Relaxed structures from a DFT study of interstitial Ni in GeSi3 (P-4m2)

They can include metastable forms and reference structures, such as a clean host or a free molecule. Learned potentials proposed many of the starting structures, and made any amorphous part.

A periodic cell (Ge12NiSi36, charge -1, atomic moments summing to 0.3 μB), relaxed in r2SCAN:
49
Lattice="-3.8855 -7.7711 -5.4926 3.8855 -7.7711 5.4926 -7.7711 3.8855 5.4926" pbc="T T T"
Si -1.934 -9.705 -2.724
Si -5.84 -5.844 -2.729
Si -1.92 -5.822 -2.709
Si -1.947 -11.66 -1.42
Si -5.827 -7.777 -1.397
Si -1.919 -7.77 -1.396
Si -5.86 -3.918 -1.398
Si -1.897 -3.906 -1.368
Ge 0.026 -15.455 0.046
Ge -3.87 -11.678 0.013
Ge -7.768 -7.761 0.019
Ge -3.87 -7.79 0.008
Ge -7.766 -3.864 0.045
Ge -3.888 -3.88 0.063
Ge 0.021 -3.82 0.056
Si 0.011 -9.668 1.335
Si -3.862 -9.741 1.402
Si -7.766 -5.825 1.424
Si -3.878 -5.844 1.405
Si 0.006 -5.775 1.427
Si -7.766 -1.922 1.425
Si -3.883 -1.932 1.434
Si 0.007 -1.876 1.427
Si 0.008 -13.488 1.463
Si -5.804 -9.719 2.744
Si -1.929 -9.701 2.754
Si 1.949 -9.687 2.777
Si -5.812 -5.818 2.752
Si -1.942 -5.817 2.763
Si -5.82 -1.922 2.766
Si -1.934 -1.943 2.772
Ni 0.025 -11.007 3.156
Si -5.816 -11.641 4.103
Si -5.82 -7.771 4.063
Si -1.947 -7.769 4.088
Si 1.973 -7.756 4.103
Si -5.791 -3.872 4.081
Si -1.929 -3.887 4.096
Si -5.834 0.02 4.102
Ge -3.889 -7.764 5.502
Ge 0.009 -7.782 5.492
Ge -7.765 -7.729 5.464
Ge -3.866 -3.886 5.52
Ge -7.733 -3.806 5.496
Si -3.902 -5.837 6.915
Si -0.008 -5.846 6.905
Si -3.877 -1.936 6.908
Si -1.946 -5.809 8.258
Si -5.817 -1.945 8.251

A periodic cell (Ge12NiSi36, charge -1, atomic moments summing to 0.2 μB), relaxed in r2SCAN:
49
Lattice="-3.8855 -7.7711 -5.4926 3.8855 -7.7711 5.4926 -7.7711 3.8855 5.4926" pbc="T T T"
Si -5.78 -5.85 -2.739
Si -1.876 -11.661 -1.414
Si -5.778 -7.795 -1.417
Si -1.912 -7.799 -1.445
Si -5.794 -3.916 -1.415
Si -1.883 -3.915 -1.417
Ge -7.715 -7.799 0.004
Ge -3.833 -7.827 -0.01
Ge -11.615 -3.854 0.026
Ge -7.74 -3.904 -0.004
Ge -3.835 -3.937 -0.013
Si 0.036 -5.828 1.316
Si 0.04 -13.57 1.401
Si -3.854 -9.764 1.391
Si 0.044 -9.654 1.427
Si -7.729 -5.85 1.392
Si -3.832 -5.891 1.377
Si -7.733 -1.967 1.398
Si -3.845 -1.998 1.39
Si 0.036 -1.92 1.404
Si -1.916 -9.756 2.741
Si -5.794 -9.728 2.741
Si -9.671 -5.852 2.735
Si -5.771 -5.866 2.723
Si -1.913 -5.833 2.74
Si -9.672 -1.959 2.743
Si -5.783 -1.963 2.733
Si -1.907 -1.955 2.746
Ni 0.06 -6.992 3.266
Si -5.79 -3.918 4.045
Si -5.807 -11.668 4.082
Si -5.774 -7.791 4.078
Si -1.929 -7.828 4.069
Si 2.016 -7.812 4.079
Si -1.918 -3.902 4.073
Si -5.76 -0.02 4.067
Ge -7.734 -3.887 5.442
Ge -3.834 -7.78 5.51
Ge -7.708 -7.725 5.509
Ge -3.861 -3.909 5.485
Ge 0.045 -3.93 5.474
Ge -7.703 0.04 5.486
Ge 0.042 -7.799 5.557
Si -3.842 -5.841 6.896
Si 0.041 -5.849 6.913
Si -3.863 -1.979 6.888
Si -5.772 -5.858 8.247
Si -1.901 -5.841 8.243
Si -5.782 -1.926 8.233

A periodic cell (Ge12NiSi36), relaxed in r2SCAN:
49
Lattice="-3.8855 -7.7711 -5.4926 3.8855 -7.7711 5.4926 -7.7711 3.8855 5.4926" pbc="T T T"
Si -5.842 -5.839 -2.731
Si -1.922 -5.818 -2.714
Si -1.942 -11.655 -1.409
Si -5.816 -7.776 -1.392
Si -1.929 -7.769 -1.395
Si -5.869 -3.912 -1.383
Si -1.883 -3.897 -1.358
Ge 0.008 -15.47 0.032
Ge -7.757 -7.762 0.016
Ge -3.871 -7.794 0.013
Ge -7.787 -3.863 0.04
Ge -3.881 -3.882 0.061
Si 0.012 -9.655 1.334
Si 0.008 -13.521 1.444
Si -3.864 -9.741 1.404
Si -3.879 -5.853 1.404
Si -7.76 -5.823 1.415
Si 0.011 -5.783 1.433
Si -7.76 -1.922 1.424
Si -3.879 -1.926 1.425
Si 0.012 -1.875 1.431
Si -5.808 -9.712 2.747
Si -1.931 -9.701 2.755
Si 1.953 -9.691 2.773
Si -9.699 -5.819 2.765
Si -5.815 -5.825 2.755
Si -1.943 -5.821 2.761
Si -5.816 -1.924 2.767
Si -1.936 -1.938 2.768
Ni 0.021 -11.008 3.16
Si -5.831 -11.642 4.098
Si -5.808 -7.772 4.082
Si -1.94 -7.768 4.09
Si 1.957 -7.752 4.107
Si -5.804 -3.876 4.089
Si -1.941 -3.885 4.097
Si -5.815 0.017 4.103
Ge -3.877 -7.764 5.504
Ge 0.001 -7.774 5.498
Ge -7.76 -7.731 5.472
Ge -3.877 -3.884 5.517
Ge 0.008 -3.901 5.496
Ge -7.751 -3.805 5.49
Ge -7.729 0.062 5.549
Si -3.895 -5.834 6.909
Si -0.006 -5.838 6.899
Si -3.874 -1.936 6.904
Si -1.946 -5.817 8.255
Si -5.813 -1.936 8.253

A periodic cell (Ge12NiSi36, charge -2), relaxed in r2SCAN:
49
Lattice="-3.8855 -7.7711 -5.4926 3.8855 -7.7711 5.4926 -7.7711 3.8855 5.4926" pbc="T T T"
Si -5.82 -5.847 -2.736
Si -1.95 -5.828 -2.733
Si -1.903 -11.658 -1.403
Si -5.803 -7.786 -1.407
Si -1.956 -7.788 -1.446
Si -5.845 -3.913 -1.413
Si -1.915 -3.894 -1.409
Ge -0.003 -15.471 0.044
Ge -7.743 -7.775 0.016
Ge -3.862 -7.803 0.014
Ge -7.784 -3.882 0.014
Ge -3.873 -3.906 -0.005
Ge 0.03 -11.523 0.063
Si -0.005 -5.782 1.316
Si -0.001 -13.524 1.404
Si -3.902 -9.747 1.411
Si -3.86 -5.86 1.394
Si -7.769 -5.825 1.41
Si -3.878 -1.953 1.396
Si -7.781 -1.946 1.422
Si 0.001 -1.885 1.406
Si -0.002 -9.516 1.504
Si -9.711 -5.855 2.742
Si -5.802 -5.846 2.728
Si -1.927 -5.836 2.749
Si -5.811 -1.924 2.731
Si -5.842 -9.688 2.758
Si -1.967 -9.747 2.768
Si 1.966 -9.717 2.778
Si 1.924 -5.808 2.76
Si -1.939 -1.943 2.756
Ni -0.014 -7.216 3.052
Si -5.832 -3.885 4.023
Si -5.853 -11.637 4.091
Si -5.819 -7.755 4.099
Si -1.973 -7.816 4.082
Si 1.97 -7.791 4.093
Si -1.952 -3.899 4.079
Si -5.779 0.016 4.058
Ge -7.766 -3.833 5.424
Ge -3.876 -7.755 5.532
Ge -0.004 -7.775 5.531
Ge -3.906 -3.878 5.485
Ge 0.015 -3.903 5.485
Ge -7.72 0.083 5.481
Si -3.891 -5.809 6.904
Si -0.002 -5.832 6.913
Si -3.917 -1.951 6.91
Si -1.938 -5.809 8.24

A periodic cell (Ge24NiSi72, charge +2), relaxed in r2SCAN:
97
Lattice="7.7711 0 -10.9852 3.8855 11.6566 -5.4926 7.7711 3.8855 10.9852" pbc="T T T"
Si 9.707 7.764 -12.394
Si 9.693 11.657 -12.411
Si 13.611 11.615 -12.305
Ge 11.654 7.787 -11.012
Ge 11.604 11.693 -10.992
Si 7.738 1.949 -9.596
Si 7.767 5.827 -9.579
Si 11.654 5.84 -9.577
Si 7.773 9.712 -9.589
Si 11.672 9.718 -9.605
Si 15.545 13.605 -9.559
Si 9.66 1.974 -8.259
Si 9.714 9.701 -8.256
Si 9.701 5.833 -8.239
Si 13.59 9.717 -8.239
Si 5.824 3.888 -6.899
Si 9.739 3.871 -6.882
Si 5.809 7.774 -6.905
Si 9.717 7.767 -6.888
Si 13.592 7.773 -6.899
Si 9.772 11.623 -6.9
Si 5.797 11.655 -6.937
Si 13.602 11.655 -6.895
Ge 7.767 11.696 -5.597
Ge 3.883 3.883 -5.487
Ge 7.758 3.892 -5.501
Ge 11.669 3.881 -5.482
Ge 7.738 7.791 -5.502
Ge 11.651 7.766 -5.488
Ge 11.674 11.656 -5.468
Ge 15.538 11.655 -5.493
Si 3.885 1.938 -4.09
Si 7.766 1.955 -4.079
Si 3.884 5.822 -4.087
Si 7.774 5.826 -4.09
Si 11.656 5.826 -4.085
Si 3.849 9.697 -4.098
Si 7.805 9.695 -4.066
Si 11.671 9.703 -4.085
Si 15.537 9.713 -4.093
Si 11.672 13.603 -4.08
Si 15.527 13.599 -4.094
Ni 6.762 11.661 -3.421
Si 9.708 5.828 -2.75
Si 17.477 9.716 -2.756
Si 17.458 13.595 -2.755
Si 5.808 1.937 -2.731
Si 9.703 1.944 -2.741
Si 5.821 5.813 -2.75
Si 13.595 5.824 -2.746
Si 5.749 9.688 -2.722
Si 9.731 9.71 -2.733
Si 13.603 9.71 -2.741
Si 13.603 13.597 -2.741
Si 1.917 3.878 -1.417
Si 5.824 3.865 -1.38
Si 9.707 3.885 -1.4
Si 13.595 3.883 -1.4
Si 5.866 7.731 -1.389
Si 9.723 7.759 -1.395
Si 13.588 7.766 -1.407
Si 9.708 11.655 -1.399
Si 13.597 11.652 -1.399
Ge 3.84 3.925 -0.016
Ge 7.768 3.889 0.007
Ge 11.649 3.885 -0.004
Ge 15.535 3.885 0.003
Ge 7.788 7.777 0.015
Ge 11.655 7.774 0.003
Ge 15.521 7.784 -0.01
Ge 7.789 11.656 0.045
Ge 11.651 11.655 -0.003
Ge 15.539 11.655 -0.002
Si 3.947 1.961 1.385
Si 7.769 5.825 1.412
Si 11.64 5.829 1.395
Si 7.782 9.705 1.43
Si 11.653 9.716 1.403
Si 11.646 13.599 1.394
Si 5.821 5.833 2.744
Si 9.708 5.826 2.749
Si 13.57 5.839 2.74
Si 13.59 9.715 2.742
Si 13.588 13.593 2.724
Si 5.852 1.954 2.756
Si 9.72 9.704 2.759
Si 9.715 13.597 2.755
Si 5.834 3.892 4.095
Si 9.71 3.884 4.09
Si 9.714 7.764 4.097
Si 9.705 11.65 4.09
Ge 7.77 3.887 5.492
Ge 11.647 3.886 5.491
Ge 7.761 7.775 5.487
Ge 11.641 11.646 5.487
Si 7.757 5.834 6.883
Si 9.694 5.835 8.215

A periodic cell (Ge24NiSi72, charge +1, atomic moments summing to 0.6 μB), relaxed in r2SCAN:
97
Lattice="7.7711 0 -10.9852 3.8855 11.6566 -5.4926 7.7711 3.8855 10.9852" pbc="T T T"
Si 9.713 7.767 -12.393
Si 9.7 11.657 -12.407
Si 13.607 11.638 -12.31
Ge 7.776 7.771 -10.986
Ge 11.659 7.777 -11.002
Ge 11.614 11.678 -10.991
Si 7.746 1.954 -9.588
Si 7.767 5.829 -9.58
Si 11.657 5.834 -9.577
Si 7.772 9.719 -9.586
Si 11.668 9.717 -9.597
Si 15.551 13.609 -9.56
Si 9.716 9.704 -8.252
Si 9.672 1.98 -8.246
Si 9.707 5.827 -8.24
Si 13.597 9.714 -8.243
Si 13.597 13.595 -8.235
Si 5.825 3.886 -6.898
Si 9.737 3.884 -6.874
Si 5.812 7.773 -6.904
Si 9.721 7.768 -6.892
Si 13.594 7.773 -6.899
Si 9.765 11.636 -6.897
Si 5.805 11.657 -6.93
Si 13.598 11.653 -6.893
Ge 7.776 11.674 -5.588
Ge 3.889 3.882 -5.486
Ge 7.764 3.888 -5.498
Ge 11.675 3.883 -5.482
Ge 7.749 7.776 -5.511
Ge 11.657 7.77 -5.489
Ge 11.672 11.656 -5.471
Ge 15.538 11.653 -5.498
Si 3.886 1.94 -4.086
Si 7.77 1.953 -4.08
Si 3.884 5.829 -4.085
Si 7.776 5.83 -4.088
Si 11.661 5.831 -4.084
Si 3.855 9.702 -4.095
Si 7.802 9.686 -4.077
Si 11.673 9.71 -4.081
Si 15.538 9.715 -4.094
Si 11.674 13.605 -4.08
Si 15.531 13.598 -4.097
Ni 6.773 11.66 -3.415
Si 17.463 13.593 -2.755
Si 5.819 1.936 -2.735
Si 5.827 5.82 -2.749
Si 9.715 5.827 -2.748
Si 13.6 5.825 -2.743
Si 5.77 9.679 -2.732
Si 9.732 9.707 -2.739
Si 13.607 9.709 -2.738
Si 13.607 13.597 -2.74
Si 1.923 3.88 -1.412
Si 5.829 3.875 -1.388
Si 9.707 3.885 -1.401
Si 13.602 3.885 -1.396
Si 5.859 7.747 -1.386
Si 9.72 7.764 -1.397
Si 13.595 7.769 -1.4
Si 9.707 11.655 -1.401
Si 13.601 11.655 -1.395
Ge 0.002 0.001 0.007
Ge 3.855 3.91 -0.021
Ge 7.771 3.888 0.007
Ge 11.653 3.884 -0.005
Ge 7.788 7.775 0.011
Ge 11.656 7.773 -0.004
Ge 15.53 7.779 -0.007
Ge 7.788 11.656 0.042
Ge 11.652 11.655 -0.005
Si 3.934 1.972 1.393
Si 7.774 5.831 1.411
Si 11.645 5.834 1.394
Si 7.785 9.707 1.426
Si 11.653 9.716 1.401
Si 11.649 13.603 1.395
Si 5.828 5.828 2.743
Si 9.714 5.826 2.75
Si 13.577 5.832 2.738
Si 13.593 9.712 2.741
Si 13.59 13.591 2.727
Si 5.852 1.95 2.753
Si 9.723 9.705 2.757
Si 9.721 13.595 2.757
Si 5.836 3.891 4.094
Si 9.716 3.887 4.094
Si 9.719 7.767 4.1
Si 9.711 11.651 4.096
Ge 7.773 3.887 5.488
Ge 11.656 3.887 5.489
Ge 7.765 7.771 5.485
Ge 11.648 11.648 5.488
Si 7.761 5.833 6.886
Si 9.699 5.833 8.218
Si 9.707 9.71 8.231

A periodic cell (Ge24NiSi72), relaxed in r2SCAN:
97
Lattice="7.7711 0 -10.9852 3.8855 11.6566 -5.4926 7.7711 3.8855 10.9852" pbc="T T T"
Si 9.707 7.791 -12.387
Si 9.709 11.669 -12.384
Si 13.602 11.667 -12.387
Ge 7.772 0.008 -10.987
Ge 7.757 3.91 -10.957
Ge 7.769 7.792 -10.984
Ge 11.657 7.768 -10.991
Ge 11.658 11.652 -10.989
Si 7.774 1.946 -9.584
Si 11.654 5.842 -9.562
Si 7.773 5.858 -9.571
Si 7.768 9.726 -9.58
Si 11.656 9.71 -9.583
Si 15.541 13.606 -9.582
Si 9.715 1.949 -8.239
Si 9.712 5.841 -8.225
Si 9.713 9.71 -8.24
Si 13.599 9.719 -8.238
Si 5.833 3.882 -6.914
Si 9.716 3.89 -6.896
Si 5.831 7.775 -6.896
Si 9.711 7.778 -6.885
Si 13.599 7.779 -6.891
Si 5.823 11.649 -6.901
Si 9.722 11.649 -6.901
Si 13.599 11.662 -6.896
Ge 3.884 0.019 -5.482
Ge 7.767 3.868 -5.502
Ge 11.656 3.893 -5.49
Ge 3.887 7.822 -5.496
Ge 7.768 7.764 -5.485
Ge 11.657 7.779 -5.487
Ge 7.772 11.638 -5.51
Ge 15.541 11.65 -5.489
Ge 11.659 11.662 -5.491
Si 3.886 5.853 -4.161
Si 7.775 1.931 -4.093
Si 3.884 1.971 -4.08
Si 7.766 5.806 -4.102
Si 11.652 5.835 -4.087
Si 3.884 9.738 -4.07
Si 7.77 9.709 -4.089
Si 11.657 9.721 -4.085
Si 15.546 9.695 -4.1
Si 11.656 13.602 -4.085
Si 15.538 13.598 -4.094
Si 5.839 1.932 -2.747
Si 9.713 1.948 -2.745
Si 9.705 5.832 -2.75
Si 13.597 5.833 -2.746
Si 5.851 5.86 -2.748
Si 5.834 9.729 -2.739
Si 9.712 9.718 -2.746
Si 13.606 9.717 -2.749
Si 17.463 9.748 -2.748
Si 13.601 13.601 -2.744
Si 17.474 13.617 -2.741
Ni 3.89 4.734 -2.191
Si 1.898 3.865 -1.394
Si 5.869 3.861 -1.393
Si 9.711 3.892 -1.405
Si 13.6 3.89 -1.403
Si 5.837 7.789 -1.4
Si 9.713 7.775 -1.404
Si 13.603 7.777 -1.403
Si 9.711 11.659 -1.401
Si 13.599 11.658 -1.403
Ge 7.784 3.903 0.025
Ge 11.655 3.885 -0.003
Ge 7.775 7.788 0.005
Ge 11.657 7.771 -0.004
Ge 7.77 11.664 0.004
Ge 11.655 11.657 -0.001
Ge 3.883 3.877 0.068
Si 3.883 1.906 1.398
Si 7.765 5.848 1.41
Si 11.655 5.828 1.398
Si 7.773 9.725 1.41
Si 11.655 9.713 1.4
Si 11.655 13.599 1.4
Si 5.824 1.941 2.744
Si 9.712 5.827 2.741
Si 13.601 5.828 2.737
Si 9.716 9.724 2.748
Si 13.596 9.719 2.746
Si 9.713 13.606 2.744
Si 13.597 13.598 2.744
Si 5.826 5.838 2.758
Si 5.823 3.885 4.086
Si 9.716 3.888 4.091
Si 9.711 7.771 4.073
Si 9.711 11.666 4.091
Ge 7.767 3.882 5.486
Ge 7.776 7.76 5.485
Ge 11.658 7.776 5.459
Si 7.764 5.82 6.891
Si 9.699 5.819 8.238

A periodic cell (Ge24NiSi72), relaxed in r2SCAN:
97
Lattice="7.7711 0 -10.9852 3.8855 11.6566 -5.4926 7.7711 3.8855 10.9852" pbc="T T T"
Si 9.708 5.844 -13.722
Si 9.706 7.788 -12.378
Si 9.722 11.658 -12.402
Si 13.6 11.664 -12.386
Ge 7.751 0.027 -10.956
Ge 7.771 3.906 -10.98
Ge 7.768 7.799 -10.973
Ge 11.654 7.768 -10.986
Ge 11.653 11.65 -10.991
Si 7.77 1.976 -9.564
Si 11.655 5.829 -9.581
Si 7.772 5.852 -9.578
Si 11.658 9.714 -9.585
Si 7.767 9.761 -9.561
Si 15.538 13.615 -9.574
Si 9.712 1.954 -8.227
Si 9.714 5.825 -8.239
Si 9.724 9.704 -8.235
Si 13.594 9.716 -8.237
Si 5.828 3.898 -6.893
Si 9.712 3.895 -6.881
Si 5.825 7.764 -6.897
Si 9.714 7.764 -6.892
Si 13.598 7.778 -6.888
Si 5.781 11.638 -6.878
Si 9.758 11.635 -6.875
Si 13.598 11.663 -6.893
Ge 7.766 3.88 -5.487
Ge 11.655 3.899 -5.484
Ge 7.768 7.758 -5.502
Ge 11.655 7.781 -5.492
Ge 11.674 11.676 -5.465
Ge 15.542 11.653 -5.495
Ge 7.77 11.657 -5.441
Si 3.882 1.986 -4.162
Si 7.756 1.933 -4.09
Si 7.767 5.829 -4.085
Si 11.658 5.846 -4.081
Si 3.883 5.868 -4.071
Si 3.886 9.728 -4.084
Si 7.768 9.694 -4.092
Si 11.656 9.723 -4.078
Si 15.542 9.719 -4.083
Si 11.651 13.627 -4.08
Si 15.539 13.603 -4.093
Si 9.702 1.943 -2.75
Si 13.597 13.601 -2.752
Si 17.482 13.599 -2.754
Si 5.831 1.964 -2.741
Si 5.83 5.843 -2.739
Si 9.711 5.832 -2.746
Si 13.606 5.834 -2.747
Si 5.829 9.716 -2.745
Si 9.708 9.712 -2.748
Si 13.601 9.718 -2.741
Ni 3.891 0.661 -2.329
Si 1.937 3.904 -1.397
Si 5.832 3.903 -1.399
Si 9.706 3.89 -1.404
Si 13.596 3.897 -1.398
Si 5.829 7.783 -1.392
Si 9.709 7.776 -1.397
Si 13.604 7.778 -1.398
Si 9.705 11.661 -1.405
Si 13.599 11.667 -1.396
Ge 3.886 3.888 -0.006
Ge 7.771 3.905 0.003
Ge 11.648 3.886 -0.004
Ge 7.77 7.784 0.007
Ge 11.656 7.769 -0.005
Ge 7.768 11.669 0.003
Ge 11.649 11.653 -0.008
Si 3.882 1.965 1.42
Si 7.769 5.847 1.413
Si 11.653 5.834 1.403
Si 7.766 9.732 1.408
Si 11.653 9.716 1.399
Si 11.647 13.597 1.397
Si 5.824 5.833 2.749
Si 9.713 5.835 2.749
Si 13.592 5.836 2.748
Si 9.712 9.721 2.741
Si 13.596 9.714 2.737
Si 9.712 13.606 2.75
Si 13.58 13.591 2.749
Si 5.824 1.954 2.754
Si 5.826 3.897 4.101
Si 9.705 3.886 4.081
Si 9.706 7.785 4.091
Si 9.713 11.664 4.092
Ge 7.772 3.883 5.492
Ge 11.656 3.898 5.457
Ge 7.77 7.77 5.497
Ge 11.652 7.834 5.484
Ge 11.657 11.675 5.487
Si 7.78 5.824 6.897
Si 9.708 5.851 8.242

A periodic cell (Ge12NiSi36), relaxed in r2SCAN:
49
Lattice="-3.8855 -7.7711 -5.4926 3.8855 -7.7711 5.4926 -7.7711 3.8855 5.4926" pbc="T T T"
Ge -3.891 -7.824 -5.407
Si -1.954 -9.707 -2.757
Si -5.848 -5.826 -2.743
Si -1.947 -5.82 -2.748
Si -1.964 -11.657 -1.436
Si -5.841 -7.773 -1.416
Si -1.959 -7.769 -1.426
Si -5.852 -3.885 -1.409
Si -1.961 -3.881 -1.424
Ge -3.897 -7.773 -0.013
Ge -7.777 -7.747 0.002
Ge -7.794 -3.851 0.002
Ge -3.9 -3.887 -0.012
Si -0.04 -5.877 1.346
Si -0.013 -13.617 1.418
Si -0.01 -9.764 1.376
Si -3.878 -9.73 1.364
Si -7.785 -5.802 1.391
Si -3.901 -5.832 1.384
Si -0.017 -2.02 1.404
Si -7.78 -1.916 1.398
Si -3.893 -1.943 1.378
Si -5.779 -9.673 2.724
Si -1.946 -9.726 2.732
Si -5.839 -5.813 2.731
Si -1.958 -5.842 2.728
Si 1.879 -5.798 2.688
Si -5.83 -1.934 2.732
Si -1.963 -1.95 2.739
Si 1.926 -7.775 4.045
Si -5.838 -11.657 4.071
Si -1.94 -7.78 4.068
Si -5.811 -7.745 4.07
Si -5.83 -3.879 4.061
Si -1.953 -3.899 4.061
Si -5.825 -0.002 4.073
Ge -7.778 -7.824 5.456
Ge -3.88 -7.75 5.488
Ge 0.009 -7.761 5.481
Ge -7.779 -3.942 5.46
Ge -3.889 -3.882 5.468
Ge -0.014 -3.898 5.473
Ge -7.784 -0.039 5.458
Si -3.883 -5.811 6.886
Si -0.009 -5.829 6.885
Si -3.885 -1.942 6.852
Si -5.837 -5.836 8.213
Si -1.946 -5.826 8.236
Ni -3.902 -2.606 9.086

A periodic cell (Ge24NiSi72), relaxed in r2SCAN:
97
Lattice="7.7711 0 -10.9852 3.8855 11.6566 -5.4926 7.7711 3.8855 10.9852" pbc="T T T"
Si 9.721 9.699 -13.731
Si 9.713 7.763 -12.382
Si 9.712 11.651 -12.39
Si 13.601 11.652 -12.39
Ge 7.783 3.896 -10.977
Ge 7.774 7.774 -10.979
Ge 11.661 7.759 -10.992
Ge 11.657 11.644 -10.994
Ge 7.774 11.656 -10.984
Si 7.77 1.952 -9.579
Si 7.78 5.838 -9.572
Si 11.659 5.823 -9.584
Si 7.77 9.72 -9.576
Si 11.656 9.706 -9.588
Si 15.543 13.608 -9.582
Si 5.835 1.946 -8.228
Si 9.716 1.932 -8.248
Si 5.831 5.819 -8.242
Si 9.722 5.826 -8.235
Si 9.718 9.706 -8.242
Si 13.597 9.701 -8.247
Si 13.599 13.583 -8.243
Si 5.832 3.886 -6.885
Si 9.717 3.876 -6.905
Si 5.827 7.768 -6.897
Si 9.722 7.772 -6.888
Si 13.594 7.769 -6.893
Si 13.597 11.643 -6.903
Si 5.818 11.65 -6.893
Si 9.716 11.652 -6.895
Ge 3.888 3.887 -5.488
Ge 7.78 3.866 -5.499
Ge 11.661 3.876 -5.516
Ge 7.771 7.766 -5.501
Ge 11.66 7.789 -5.478
Ge 7.769 11.645 -5.503
Ge 15.543 11.625 -5.512
Ge 11.661 11.66 -5.498
Si 3.893 1.947 -4.085
Si 7.772 1.929 -4.091
Si 3.884 5.836 -4.088
Si 7.756 5.816 -4.113
Si 11.659 5.824 -4.123
Si 3.887 9.717 -4.092
Si 7.772 9.712 -4.091
Si 11.659 9.732 -4.079
Si 15.543 9.703 -4.087
Si 15.546 13.543 -4.079
Si 11.661 13.606 -4.093
Si 1.946 1.93 -2.75
Si 9.662 5.858 -2.767
Si 13.656 5.854 -2.764
Si 5.83 9.706 -2.751
Si 9.716 13.591 -2.758
Si 5.836 1.938 -2.744
Si 1.943 5.82 -2.748
Si 5.829 5.821 -2.749
Si 9.712 9.723 -2.748
Si 13.605 9.724 -2.745
Si 13.6 13.588 -2.747
Ni 11.655 5.147 -1.897
Si 1.945 3.879 -1.405
Si 5.841 3.885 -1.398
Si 9.709 3.87 -1.413
Si 13.609 3.868 -1.411
Si 5.833 7.768 -1.404
Si 9.701 7.787 -1.404
Si 13.623 7.785 -1.403
Si 9.711 11.662 -1.401
Si 13.604 11.657 -1.393
Ge 3.891 3.875 -0.007
Ge 7.787 3.9 0.005
Ge 15.533 3.895 0.006
Ge 11.662 7.745 -0.018
Ge 7.768 7.778 0.005
Ge 11.655 11.644 -0.004
Ge 7.77 11.662 -0.001
Ge 11.662 3.848 0.089
Si 3.887 1.935 1.396
Si 7.774 5.841 1.41
Si 11.658 5.834 1.436
Si 7.771 9.723 1.404
Si 11.662 9.701 1.396
Si 11.657 13.589 1.399
Si 5.828 5.824 2.744
Si 9.719 9.7 2.736
Si 9.716 13.582 2.74
Si 13.594 13.592 2.744
Si 9.709 5.83 2.76
Si 5.831 3.877 4.075
Si 9.721 3.88 4.088
Si 9.718 7.774 4.097
Si 9.717 11.643 4.081
Ge 7.772 3.862 5.475
Ge 7.771 7.762 5.485
Ge 11.655 11.656 5.486
Si 7.79 5.81 6.869

A periodic cell (Ge12NiSi36), relaxed in r2SCAN:
49
Lattice="-3.8855 -7.7711 -5.4926 3.8855 -7.7711 5.4926 -7.7711 3.8855 5.4926" pbc="T T T"
Si -1.979 -5.851 -2.755
Si -5.816 -5.856 -2.73
Si -1.97 -11.687 -1.427
Si -5.819 -7.793 -1.39
Si -1.957 -7.797 -1.425
Si -5.855 -3.907 -1.414
Si -1.904 -3.935 -1.418
Ni -2.947 -1.964 -0.77
Ge -0.03 -11.68 -0.026
Ge -3.874 -7.795 0.012
Ge -3.938 -3.972 0.025
Ge -7.791 -3.902 0.004
Ge 0 -0.013 0.001
Si -0.017 -13.61 1.386
Si -3.883 -9.733 1.417
Si -0.007 -9.736 1.36
Si -3.866 -5.871 1.43
Si -0.014 -5.863 1.387
Si -7.772 -5.847 1.394
Si -7.799 -1.959 1.401
Si -3.892 -1.957 1.431
Si -0.013 -1.961 1.389
Si -5.839 -9.73 2.746
Si -1.921 -9.731 2.749
Si -9.721 -5.855 2.733
Si 1.907 -5.859 2.737
Si -5.829 -5.846 2.741
Si -5.85 -1.962 2.736
Si -1.932 -5.835 2.76
Si -1.937 -1.958 2.76
Si -5.836 -11.667 4.084
Si -5.848 -7.791 4.079
Si -1.978 -7.779 4.085
Si 1.96 -7.778 4.072
Si -5.832 -3.901 4.074
Si -1.94 -3.897 4.096
Si -5.816 -0.028 4.084
Ge -3.914 -7.786 5.497
Ge -0.066 -7.724 5.516
Ge -7.785 -3.905 5.467
Ge -3.891 -3.899 5.494
Ge -0.002 -3.897 5.503
Ge -7.755 -0.028 5.497
Ge -3.882 -0.022 5.501
Si -3.853 -5.842 6.887
Si 0.024 -5.823 6.922
Si -3.905 -1.965 6.903
Si -5.814 -5.861 8.163
Si -1.928 -5.847 8.253

A periodic cell (Ge12NiSi36, charge +1, atomic moments summing to 0.6 μB), relaxed in r2SCAN:
49
Lattice="-3.8855 -7.7711 -5.4926 3.8855 -7.7711 5.4926 -7.7711 3.8855 5.4926" pbc="T T T"
Ge -3.913 -7.767 -5.447
Si -1.955 -9.706 -2.698
Si -5.833 -5.828 -2.726
Si -1.968 -5.812 -2.698
Si -1.959 -11.65 -1.361
Si -5.825 -7.76 -1.374
Si -1.947 -7.761 -1.365
Si -5.83 -3.881 -1.4
Si -1.966 -3.871 -1.353
Ge -7.807 -3.882 -0.067
Ge -3.9 -11.655 0.04
Ge -0.024 -11.642 0.044
Ge -3.886 -7.775 0.029
Ge -0.013 -7.758 0.044
Ge -7.761 -7.743 0.025
Ge -3.918 -3.884 0.053
Ge -0.028 -3.879 0.054
Si -0.009 -13.591 1.434
Si -3.889 -9.712 1.435
Si -0.004 -9.703 1.443
Si -3.863 -5.845 1.438
Si -3.873 -1.922 1.438
Si -0.004 -1.935 1.449
Si -7.785 -5.829 1.471
Si 0.001 -5.821 1.451
Si -7.796 -1.921 1.47
Ni -6.51 -3.843 1.903
Si -5.837 -9.69 2.763
Si -1.946 -9.699 2.769
Si 1.933 -9.706 2.787
Si -5.786 -5.871 2.787
Si -1.933 -5.827 2.786
Si 1.942 -5.814 2.784
Si -5.791 -1.866 2.799
Si -1.938 -1.935 2.785
Si -5.893 -11.644 4.106
Si -1.946 -7.771 4.123
Si 1.933 -7.76 4.121
Si -1.942 -3.881 4.119
Si -5.849 -7.78 4.161
Si -5.846 -3.875 4.157
Si -5.854 0.039 4.17
Ge -3.881 -7.773 5.522
Ge -0.006 -7.758 5.519
Ge -3.879 -3.875 5.516
Si -3.901 -5.827 6.934
Si -0.009 -5.825 6.931
Si -3.896 -1.922 6.929
Si -1.956 -5.827 8.261
